Relaxed structures from a DFT study of interstitial H in a stack of amorphous Al2O3 between Mo(110) electrodes with 6.2 more O per nm²

They can include metastable forms and reference structures, such as a clean host or a free molecule. Learned potentials proposed many of the starting structures, and made any amorphous part.

A periodic cell (Al66HMo80O113), relaxed in r2SCAN:
260
Lattice="10.3305 0 0 -0.961 10.8722 0 -0.2995 -0.2662 28.168" pbc="T T T"
Mo 1.625 2.441 0.011
Mo 9.385 2.966 0.02
Mo 6.516 3.821 0.017
Mo 8.808 5.816 0.037
Mo 6.898 1.114 0.113
Mo 4.266 1.67 0.109
Mo 1.057 5.264 0.101
Mo 3.436 9.93 0.06
Mo 0.838 10.608 0.099
Mo 3.59 7.242 0.18
Mo -0.439 9.562 2.131
Mo 7.286 10.172 2.123
Mo 2.955 0.71 2.219
Mo 7.958 2.015 2.217
Mo 2.69 3.433 2.179
Mo 7.707 4.778 2.189
Mo 5.078 5.433 2.245
Mo 2.435 6.135 2.213
Mo -0.214 6.878 2.228
Mo 7.466 7.518 2.171
Mo 4.848 8.159 2.185
Mo 0.307 1.394 2.253
Mo 5.332 2.714 2.259
Mo 0.017 4.077 2.258
Mo 2.163 8.875 2.271
Mo 4.632 10.82 2.251
Mo 9.423 0.375 4.423
Mo 3.901 4.433 4.447
Mo 6.34 6.436 4.401
Mo 3.587 7.144 4.435
Mo 0.996 7.857 4.42
Mo 8.686 8.548 4.442
Mo 6.096 9.268 4.443
Mo 6.819 1.049 4.473
Mo 4.154 1.712 4.469
Mo 1.505 2.405 4.456
Mo 9.18 3.11 4.462
Mo 6.553 3.73 4.467
Mo 1.237 5.148 4.459
Mo 8.933 5.808 4.474
Mo 3.425 9.887 4.468
Mo 0.766 10.556 4.458
H 5.219 7.776 5.017
Mo 5.062 5.408 6.649
Mo 7.502 7.553 6.637
Mo -0.441 9.575 6.626
Mo 2.975 0.676 6.724
Mo 0.299 1.406 6.666
Mo 8 2.025 6.725
Mo 5.386 2.684 6.689
Mo 2.695 3.4 6.655
Mo 0.035 4.106 6.713
Mo 7.716 4.788 6.692
Mo 2.438 6.121 6.671
Mo -0.228 6.848 6.724
Mo 2.212 8.829 6.723
Mo 5.631 -0.06 6.798
Mo 4.855 8.135 6.779
Mo 7.25 10.238 6.756
Mo 8.822 5.959 8.772
Mo 6.151 6.201 8.81
Mo 0.978 7.98 8.817
Mo 9.69 0.495 8.881
Mo 4.215 1.624 8.868
Mo 1.582 2.367 8.906
Mo 9.224 3.315 8.915
Mo 6.646 3.578 8.936
Mo 3.951 4.261 8.859
Mo 1.344 5.122 8.864
Mo 8.742 8.772 8.918
Mo 0.905 10.538 8.889
Mo 6.049 8.789 8.974
Mo 3.541 9.7 8.991
Mo 3.57 7.089 9.086
Mo 6.877 1.102 9.169
O -0.305 4.994 10.139
O 7.496 7.395 10.062
O 7.172 10.307 10.143
O 2.633 1.132 10.228
O 1.72 6.669 10.245
O 5.021 0.35 10.281
O -0.041 2.166 10.294
O 2.32 3.855 10.261
O 4.589 5.692 10.276
O 4.543 8.489 10.553
O 6.529 4.2 10.966
Al 0.231 6.529 11.384
O 7.292 1.456 11.477
Al 3.71 0.371 11.614
Al 2.738 3.238 11.832
Al 7.59 7.242 11.835
Al 8.174 -0.032 11.89
Al 5.287 5.141 11.854
Al -0.078 2.166 12.068
Al 7.308 3.078 12.069
O 0.44 8.201 12.108
O 4.005 2.058 12.179
O 8.922 6.198 12.155
O 9.883 0.442 12.261
O 5.919 6.778 12.32
O 8.013 8.91 12.322
Al 4.612 8.139 12.411
O 1.295 10.466 12.381
O 8.998 3.351 12.547
Al -0.393 9.791 12.485
O 3.671 4.589 12.649
O 3.686 9.915 12.635
O 0.887 5.49 12.702
O 3.068 7.305 12.73
Al 2.01 8.825 12.823
O 1.409 2.728 12.898
O 6.07 3.812 13.317
Al 9.563 4.896 13.367
Al 2.48 5.77 13.399
O 6.574 10.535 13.586
Al 4.682 2.657 13.692
Al 7.762 9.311 14.074
Al 4.776 10.445 14.088
O 5.065 8.577 14.161
O 5.614 1.349 14.311
O -0.824 9.612 14.288
O 8.146 5.35 14.415
O 1.732 8.634 14.541
Al 1.728 3.206 14.765
O 0.067 4.072 14.806
O 3.372 2.473 14.882
Al 6.768 4.323 14.923
O 2.249 5.077 15.026
O 7.413 7.932 15.055
O 7.984 3.043 15.433
O -0.188 6.943 15.425
Al 0.164 8.715 15.479
Al 8.406 6.581 15.598
O 3.694 10.472 15.581
O 5.889 5.844 15.65
Al 5.622 7.702 15.655
Al 2.835 9.015 15.868
Al 4.68 1.461 15.974
O 5.554 3.377 16.09
Al 0.805 5.578 16.108
O 0.955 2.307 16.222
Al 9.6 3.167 16.252
O 3.899 7.703 16.343
O 1.373 9.289 16.806
Al 7.106 2.629 16.921
O 6.34 9.112 17.002
O 9.218 9.12 16.996
O 6.167 1.12 17.089
O -0.441 4.715 17.153
Al 5.57 4.951 17.229
O 8.098 6.652 17.32
O 1.711 6.408 17.436
O 3.479 1.369 17.469
O 8.764 2.128 17.591
Al 1.745 1.711 17.667
Al 7.787 8.349 17.682
O 7.117 4.233 17.801
Al 3.564 6.696 17.769
O 3.857 4.818 17.907
Al 5.702 10.497 17.903
Al 0.21 9.579 18.02
O 5.424 6.636 18.107
Al 8.68 5.248 18.493
O 1.154 0.332 18.624
O 4.196 9.908 18.587
Al 4.173 0.49 18.845
O 1.677 2.984 18.925
Al 1.128 6.833 19.071
Al 2.964 4.164 19.246
O 7.563 0.323 19.297
Al 8.479 1.943 19.323
O 2.955 7.582 19.267
O -0.53 6.394 19.482
O 7.57 8.208 19.48
O 0.328 8.585 19.451
Al 6.268 6.862 19.624
O 9.263 3.799 19.704
O 7.457 5.654 19.904
O 2.19 10.346 19.893
O 5.115 1.353 19.975
O 2.04 5.483 20.029
Al 0.438 3.049 20.188
Al 3.396 9.094 20.151
O 9.961 1.432 20.323
O 7.161 2.74 20.282
Al 9.168 7.893 20.389
Al 1.508 -0.188 20.455
O 3.8 3.51 20.65
O 4.921 6.637 20.75
Al 6.483 0.392 20.794
Al 7.742 4.298 20.937
Al 5.456 2.801 21.037
Al 3.151 6.543 20.97
O 4.759 9.643 21.16
O -0.862 9.799 21.279
O 2.601 8.092 21.677
Al 9.503 0.481 21.834
O 1.98 0.776 21.817
O 1.103 3.53 21.792
O 6.107 4.384 21.862
O 6.922 10.565 21.93
O 6.039 1.528 22.208
Al 2.889 3.785 22.207
O 9.062 7.525 22.182
O 8.871 4.704 22.283
O 3.44 5.476 22.411
Al 5.312 5.908 22.423
O 8.918 2.107 22.454
Al 5.874 9.194 22.464
O 6.258 7.485 22.677
Al -0.36 3.457 22.826
Al -1 9.144 23.132
Al 2.987 0.867 23.206
Al 7.379 1.932 23.228
O 3.656 2.562 23.216
Al 8.916 6.132 23.286
Al 2.204 8.526 23.338
O -0.128 0.115 23.479
O 2.832 10.16 23.66
O 0.505 8.556 23.867
O 5.35 9.225 24.172
O 7.104 3.304 24.3
O 0.028 5.776 24.281
O 5.143 5.886 24.317
O 7.919 8.982 24.327
O 0.145 3.012 24.41
O 7.602 6.134 24.439
O 7.386 0.847 24.609
O 2.509 7.288 24.595
Al 6.599 7.686 24.555
Al 0.475 1.247 24.743
O 2.204 1.293 24.759
O 2.56 4.312 24.86
Al 4.122 10.261 24.95
Al 3.489 5.849 25.04
Al 6.45 4.795 25.052
Al 3.534 2.657 25.158
Al 0.688 7.255 25.205
Al 7.521 10.498 25.243
O 4.843 1.129 25.283
Al 0.821 4.446 25.353
Al 6.297 2.143 25.48
O 5.117 3.564 25.711
O 9.901 0.417 25.995
O 6.58 7.742 26.446
O 1.19 5.968 26.454
O -0.376 8.075 26.453
O 4.122 9.436 26.496
O 0.343 3.482 26.85
O 7.02 4.99 26.807
O 4.056 5.885 26.756
O 7.293 2.313 26.94
O 6.752 10.413 26.905
O 2.969 2.636 26.954
Mo 8.377 7.935 27.883
Mo 5.877 6.368 27.963
Mo 5.671 8.932 27.972
Mo 9.37 0.265 28.076
Mo 3.811 4.241 28.156
Mo 0.683 7.532 28.161

A periodic cell (Al66HMo80O113), relaxed in r2SCAN:
260
Lattice="10.3305 0 0 -0.961 10.8722 0 -0.2995 -0.2662 28.168" pbc="T T T"
Mo 1.624 2.449 0.015
Mo 9.386 2.977 0.024
Mo 6.507 3.818 -0.002
Mo 8.805 5.821 0.036
Mo 6.901 1.123 0.11
Mo 4.263 1.675 0.11
Mo 1.069 5.272 0.103
Mo 3.435 9.947 0.057
Mo 0.834 10.613 0.093
Mo 3.589 7.239 0.187
Mo -0.444 9.571 2.12
Mo 7.279 10.177 2.133
Mo 2.951 0.722 2.216
Mo 7.957 2.026 2.216
Mo 2.688 3.444 2.184
Mo 7.701 4.79 2.189
Mo 5.081 5.439 2.245
Mo 2.435 6.143 2.222
Mo -0.221 6.882 2.219
Mo 7.458 7.523 2.172
Mo 4.85 8.174 2.195
Mo 4.64 10.835 2.244
Mo 0.303 1.4 2.251
Mo 5.331 2.729 2.252
Mo 0.013 4.084 2.258
Mo 2.166 8.883 2.254
Mo 9.415 0.374 4.419
Mo 3.899 4.441 4.448
Mo 6.304 6.489 4.42
Mo 3.686 7.128 4.441
Mo 0.938 7.844 4.39
Mo 8.669 8.554 4.438
Mo 3.466 9.937 4.445
Mo 6.821 1.053 4.467
Mo 4.153 1.728 4.466
Mo 1.5 2.412 4.455
Mo 9.178 3.118 4.46
Mo 6.549 3.744 4.466
Mo 1.236 5.156 4.462
Mo 8.916 5.814 4.471
Mo 6.058 9.218 4.463
Mo 0.752 10.576 4.457
H 2.545 8.457 5.036
Mo 5.07 5.423 6.64
Mo 7.484 7.555 6.63
Mo -0.451 9.577 6.63
Mo 2.974 0.685 6.724
Mo 0.294 1.415 6.668
Mo 7.994 2.03 6.717
Mo 5.386 2.691 6.691
Mo 2.693 3.408 6.654
Mo 0.027 4.111 6.712
Mo 7.714 4.801 6.688
Mo 2.432 6.114 6.679
Mo -0.236 6.86 6.734
Mo 4.874 8.134 6.719
Mo 7.242 10.246 6.743
Mo 5.629 -0.057 6.802
Mo 2.203 8.847 6.802
Mo 8.813 5.965 8.774
Mo 6.134 6.216 8.8
Mo 0.957 7.986 8.849
Mo 9.685 0.513 8.877
Mo 4.212 1.633 8.872
Mo 1.581 2.374 8.906
Mo 9.218 3.325 8.916
Mo 6.644 3.583 8.937
Mo 3.944 4.267 8.859
Mo 1.344 5.128 8.866
Mo 8.729 8.794 8.915
Mo 0.897 10.551 8.901
Mo 6.033 8.801 8.954
Mo 3.555 9.704 8.998
Mo 3.565 7.1 9.082
Mo 6.872 1.111 9.166
O -0.311 4.996 10.138
O 7.497 7.393 10.052
O 7.186 10.286 10.134
O 2.629 1.138 10.233
O 5.021 0.363 10.287
O -0.043 2.173 10.293
O 2.317 3.858 10.263
O 4.589 5.696 10.271
O 1.721 6.667 10.255
O 4.553 8.491 10.555
O 6.521 4.187 10.967
Al 0.228 6.523 11.389
O 7.3 1.445 11.467
Al 3.711 0.369 11.616
Al 2.738 3.233 11.83
Al 5.285 5.139 11.849
Al 7.589 7.239 11.825
Al 8.179 -0.048 11.882
Al -0.081 2.161 12.067
Al 7.304 3.066 12.068
O 0.441 8.197 12.109
O 4.005 2.056 12.183
O 8.919 6.195 12.156
O 9.885 0.437 12.256
O 5.919 6.773 12.317
O 8.01 8.906 12.319
Al 4.614 8.136 12.41
O 1.296 10.463 12.384
O 8.994 3.345 12.548
Al -0.39 9.789 12.485
O 3.671 4.587 12.645
O 3.686 9.911 12.636
O 0.885 5.485 12.704
O 3.07 7.301 12.731
Al 2.011 8.821 12.824
O 1.408 2.723 12.897
O 6.071 3.805 13.318
Al 9.56 4.889 13.368
Al 2.48 5.766 13.397
O 6.575 10.53 13.581
Al 4.683 2.652 13.695
Al 7.761 9.305 14.072
Al 4.778 10.439 14.087
O 5.068 8.571 14.161
O 5.615 1.343 14.312
O -0.825 9.607 14.286
O 8.147 5.345 14.418
O 1.732 8.631 14.542
Al 1.728 3.201 14.762
O 0.067 4.067 14.805
O 3.372 2.467 14.883
Al 6.769 4.316 14.923
O 2.25 5.071 15.023
O 7.414 7.929 15.058
O 7.985 3.035 15.433
O -0.187 6.94 15.427
Al 0.164 8.713 15.483
Al 8.407 6.577 15.599
O 3.696 10.466 15.582
O 5.889 5.837 15.651
Al 5.622 7.696 15.657
Al 2.835 9.009 15.869
Al 4.681 1.454 15.975
O 5.555 3.37 16.09
Al 0.805 5.571 16.106
O 0.955 2.301 16.218
Al 9.6 3.159 16.251
O 3.899 7.697 16.343
O 1.376 9.285 16.808
Al 7.107 2.62 16.92
O 6.339 9.106 17.007
O 9.221 9.119 16.997
O 6.167 1.114 17.09
O -0.441 4.707 17.153
Al 5.571 4.944 17.228
O 8.101 6.647 17.322
O 1.713 6.397 17.434
O 3.478 1.364 17.469
O 8.766 2.119 17.591
Al 1.744 1.706 17.663
Al 7.79 8.345 17.681
O 7.119 4.224 17.8
Al 3.564 6.69 17.77
O 3.86 4.81 17.907
Al 5.699 10.49 17.907
Al 0.216 9.569 18.028
O 5.425 6.629 18.106
Al 8.678 5.236 18.49
O 1.151 0.328 18.62
O 4.189 9.905 18.591
Al 4.166 0.484 18.848
O 1.679 2.977 18.926
Al 1.124 6.818 19.068
Al 2.967 4.157 19.247
O 7.566 0.317 19.298
Al 8.485 1.937 19.325
O 2.957 7.576 19.268
O 0.324 8.548 19.436
O -0.528 6.362 19.489
O 7.576 8.197 19.48
Al 6.269 6.855 19.623
O 9.26 3.781 19.704
O 7.455 5.643 19.902
O 2.172 10.342 19.894
O 5.112 1.347 19.977
O 2.044 5.475 20.028
Al 0.443 3.052 20.192
Al 3.385 9.091 20.156
O -0.351 1.424 20.329
O 7.162 2.728 20.286
Al 9.174 7.869 20.38
Al 1.499 -0.136 20.461
O 3.8 3.503 20.653
Al 6.483 0.389 20.793
O 4.925 6.631 20.75
Al 7.74 4.289 20.938
Al 5.454 2.795 21.039
Al 3.154 6.54 20.966
O 4.755 9.641 21.16
O -0.842 9.81 21.281
O 2.604 8.09 21.676
Al 9.501 0.48 21.84
O 2 0.81 21.822
O 1.103 3.536 21.796
O 6.107 4.376 21.861
O 6.924 10.559 21.928
O 6.036 1.52 22.21
Al 2.89 3.784 22.211
O 9.064 7.526 22.176
O 8.869 4.703 22.282
O 3.44 5.475 22.409
Al 5.312 5.902 22.424
O 8.917 2.108 22.45
Al 5.872 9.191 22.463
O 6.255 7.482 22.681
Al -0.36 3.458 22.829
Al -0.992 9.146 23.123
Al 3.004 0.876 23.215
Al 7.377 1.934 23.225
O 3.669 2.573 23.228
Al 8.917 6.133 23.283
Al 2.207 8.527 23.336
O -0.123 0.118 23.48
O 2.835 10.16 23.661
O 0.508 8.556 23.864
O 5.356 9.229 24.174
O 7.097 3.305 24.296
O 0.03 5.776 24.277
O 5.142 5.871 24.315
O 7.928 8.983 24.322
O 0.147 3.012 24.412
O 7.604 6.135 24.438
O 7.399 0.851 24.607
O 2.511 7.29 24.593
Al 6.608 7.691 24.555
Al 0.482 1.248 24.747
O 2.212 1.297 24.764
O 2.564 4.314 24.866
Al 3.491 5.853 25.041
Al 4.124 10.257 24.953
Al 6.454 4.797 25.054
Al 3.539 2.663 25.168
Al 0.688 7.257 25.203
Al 7.53 10.499 25.241
O 4.852 1.127 25.278
Al 0.823 4.448 25.354
Al 6.306 2.139 25.48
O 5.131 3.559 25.739
O 9.911 0.415 25.998
O 1.189 5.972 26.449
O 6.583 7.745 26.443
O -0.373 8.082 26.451
O 4.123 9.426 26.496
O 7.026 4.997 26.806
O 4.06 5.894 26.754
O 7.307 2.316 26.936
O 0.343 3.488 26.852
O 6.754 10.416 26.902
O 2.97 2.643 26.959
Mo 8.377 7.941 27.883
Mo 5.877 6.372 27.964
Mo 5.675 8.935 27.972
Mo 9.365 0.271 28.076
Mo 3.792 4.261 28.164
Mo 0.682 7.536 28.158

A periodic cell (Al66HMo80O113), relaxed in r2SCAN:
260
Lattice="10.3305 0 0 -0.961 10.8722 0 -0.2995 -0.2662 28.168" pbc="T T T"
Mo 1.619 2.455 0.011
Mo 9.384 2.977 0.021
Mo 8.808 5.828 0.037
Mo 6.901 1.122 0.11
Mo 4.263 1.678 0.105
Mo 1.072 5.274 0.102
Mo 3.436 9.937 0.059
Mo 0.833 10.606 0.089
Mo 3.587 7.249 0.185
Mo -0.44 9.572 2.127
Mo 7.283 10.178 2.129
Mo 2.949 0.722 2.202
Mo 0.305 1.403 2.247
Mo 7.961 2.031 2.206
Mo 5.33 2.736 2.242
Mo 2.684 3.451 2.171
Mo 7.699 4.797 2.188
Mo 5.077 5.453 2.245
Mo 2.439 6.151 2.223
Mo -0.211 6.887 2.23
Mo 7.463 7.528 2.174
Mo 4.851 8.177 2.199
Mo 4.634 10.832 2.249
Mo 0.013 4.091 2.255
Mo 2.166 8.884 2.274
Mo 9.424 0.377 4.418
Mo 6.854 1.047 4.439
Mo 4.092 1.759 4.409
Mo 1.49 2.418 4.45
Mo 3.898 4.458 4.442
Mo 6.301 6.495 4.419
Mo 1.005 7.867 4.42
Mo 8.679 8.555 4.437
Mo 9.178 3.126 4.458
Mo 6.556 3.76 4.455
Mo 1.24 5.164 4.456
Mo 8.924 5.823 4.472
Mo 3.65 7.182 4.458
Mo 6.057 9.218 4.471
Mo 3.431 9.878 4.462
Mo 0.764 10.563 4.456
H 5.393 1.193 5.624
Mo 5.068 5.434 6.634
Mo 7.494 7.553 6.631
Mo -0.438 9.575 6.621
Mo 2.965 0.677 6.728
Mo 0.298 1.414 6.661
Mo 8.006 2.026 6.733
Mo 5.386 2.722 6.711
Mo 2.692 3.413 6.651
Mo 0.031 4.108 6.705
Mo 7.713 4.798 6.692
Mo 2.436 6.127 6.661
Mo -0.229 6.854 6.721
Mo 4.869 8.111 6.718
Mo 2.215 8.833 6.723
Mo 7.258 10.236 6.748
Mo 4.691 10.732 6.887
Mo 8.824 5.965 8.77
Mo 6.144 6.213 8.801
Mo 0.979 7.981 8.813
Mo 9.693 0.497 8.877
Mo 4.22 1.616 8.87
Mo 1.584 2.375 8.904
Mo 9.233 3.32 8.906
Mo 6.655 3.587 8.948
Mo 3.948 4.259 8.854
Mo 1.345 5.125 8.861
Mo 8.737 8.78 8.908
Mo 0.905 10.545 8.886
Mo 6.042 8.792 8.957
Mo 3.543 9.69 9.008
Mo 3.57 7.087 9.075
Mo 6.881 1.125 9.178
O -0.302 5.002 10.137
O 7.508 7.387 10.055
O 7.174 10.296 10.135
O 2.63 1.134 10.229
O 1.727 6.671 10.241
O 5.019 0.347 10.291
O -0.038 2.168 10.29
O 2.322 3.859 10.26
O 4.595 5.69 10.268
O 4.551 8.482 10.549
O 6.534 4.196 10.972
Al 0.235 6.525 11.382
O 7.297 1.45 11.473
Al 3.708 0.372 11.618
Al 2.74 3.236 11.829
Al 5.287 5.14 11.849
Al 7.593 7.238 11.828
Al 8.177 -0.046 11.883
Al -0.078 2.162 12.065
Al 7.308 3.07 12.075
O 0.442 8.201 12.101
O 4.005 2.058 12.182
O 8.926 6.199 12.156
O 9.884 0.438 12.255
O 5.921 6.775 12.316
O 8.009 8.907 12.318
Al 4.614 8.136 12.41
O 1.295 10.465 12.383
O 8.999 3.347 12.547
Al -0.391 9.79 12.484
O 3.673 4.589 12.645
O 3.685 9.909 12.636
O 0.89 5.487 12.7
O 3.07 7.302 12.73
Al 2.011 8.822 12.823
O 1.41 2.725 12.895
O 6.071 3.806 13.319
Al 9.564 4.894 13.365
Al 2.482 5.767 13.398
O 6.573 10.531 13.582
Al 4.683 2.654 13.695
Al 7.76 9.306 14.071
Al 4.776 10.44 14.087
O 5.067 8.572 14.161
O 5.613 1.344 14.311
O -0.825 9.607 14.284
O 8.147 5.347 14.414
O 1.729 8.632 14.54
Al 1.727 3.203 14.761
O 0.067 4.072 14.805
O 3.371 2.468 14.882
Al 6.769 4.319 14.922
O 2.251 5.072 15.023
O 7.414 7.93 15.058
O 7.984 3.037 15.431
O -0.188 6.941 15.425
Al 0.162 8.714 15.482
O 5.889 5.84 15.65
Al 8.406 6.578 15.598
O 3.694 10.467 15.581
Al 5.621 7.698 15.657
Al 2.833 9.01 15.867
Al 4.678 1.454 15.973
O 5.554 3.373 16.088
Al 0.803 5.572 16.104
O 0.953 2.304 16.217
Al 9.599 3.162 16.249
O 3.897 7.699 16.342
O 1.374 9.287 16.807
Al 7.105 2.622 16.918
O 6.337 9.108 17.007
O 9.22 9.121 16.996
O 6.164 1.116 17.089
O -0.443 4.709 17.152
Al 5.569 4.946 17.227
O 8.1 6.649 17.321
O 1.711 6.399 17.434
O 3.476 1.365 17.468
O 8.764 2.122 17.59
Al 1.741 1.708 17.662
Al 7.789 8.348 17.68
O 7.117 4.227 17.799
Al 3.562 6.692 17.769
O 3.858 4.812 17.907
Al 5.697 10.493 17.907
Al 0.215 9.572 18.027
O 5.423 6.631 18.105
Al 8.675 5.239 18.489
O 1.147 0.331 18.62
O 4.188 9.907 18.592
Al 4.164 0.487 18.847
O 1.677 2.98 18.925
Al 1.121 6.82 19.067
Al 2.965 4.159 19.245
O 7.563 0.321 19.299
Al 8.482 1.941 19.324
O 2.955 7.578 19.268
O 0.322 8.549 19.434
O -0.531 6.363 19.49
O 7.574 8.2 19.478
Al 6.267 6.858 19.621
O 9.257 3.784 19.704
O 7.452 5.646 19.901
O 2.169 10.345 19.892
O 5.109 1.35 19.976
O 2.042 5.478 20.027
Al 0.44 3.056 20.191
Al 3.382 9.094 20.155
O -0.354 1.428 20.329
O 7.158 2.732 20.285
Al 9.172 7.872 20.379
Al 1.497 -0.131 20.46
O 3.797 3.506 20.653
Al 6.479 0.391 20.793
O 4.924 6.635 20.751
Al 7.736 4.293 20.938
Al 5.451 2.798 21.037
Al 3.152 6.544 20.965
O 4.751 9.644 21.161
O -0.844 9.814 21.279
O 2.601 8.093 21.676
Al 9.497 0.483 21.838
O 2 0.815 21.82
O 1.1 3.539 21.795
O 6.104 4.38 21.861
O 6.921 10.561 21.928
O 6.032 1.523 22.209
Al 2.888 3.788 22.21
O 9.06 7.53 22.176
O 8.866 4.707 22.283
O 3.437 5.479 22.408
Al 5.309 5.905 22.425
O 8.912 2.111 22.451
Al 5.869 9.194 22.463
O 6.251 7.485 22.684
Al -0.364 3.461 22.827
Al -0.995 9.15 23.123
Al 3.001 0.881 23.214
Al 7.372 1.938 23.226
O 3.666 2.579 23.229
Al 8.915 6.137 23.283
Al 2.205 8.531 23.335
O -0.125 0.122 23.477
O 2.833 10.165 23.66
O 0.506 8.561 23.863
O 5.354 9.233 24.174
O 7.088 3.309 24.297
O 0.028 5.782 24.276
O 5.139 5.872 24.317
O 7.925 8.987 24.323
O 0.144 3.017 24.41
O 7.602 6.14 24.439
O 7.393 0.855 24.608
O 2.509 7.296 24.594
Al 6.606 7.695 24.556
Al 0.478 1.252 24.744
O 2.207 1.301 24.762
O 2.562 4.319 24.867
Al 3.488 5.858 25.043
Al 4.122 10.265 24.95
Al 6.452 4.802 25.057
Al 3.535 2.667 25.167
Al 0.686 7.263 25.203
Al 7.525 10.502 25.241
O 4.846 1.135 25.276
Al 0.819 4.454 25.352
Al 6.303 2.143 25.482
O 5.129 3.565 25.755
O 9.906 0.42 25.994
O 1.186 5.976 26.45
O 6.581 7.748 26.445
O -0.374 8.086 26.453
O 4.124 9.442 26.497
O 7.027 5.002 26.807
O 4.058 5.9 26.756
O 7.306 2.318 26.935
O 0.338 3.494 26.85
O 6.754 10.418 26.903
O 2.966 2.645 26.957
Mo 8.376 7.94 27.882
Mo 5.877 6.375 27.967
Mo 5.674 8.938 27.976
Mo 9.368 0.271 28.075
Mo 6.206 3.555 28.162
Mo 3.789 4.261 28.163
Mo 0.684 7.541 28.162
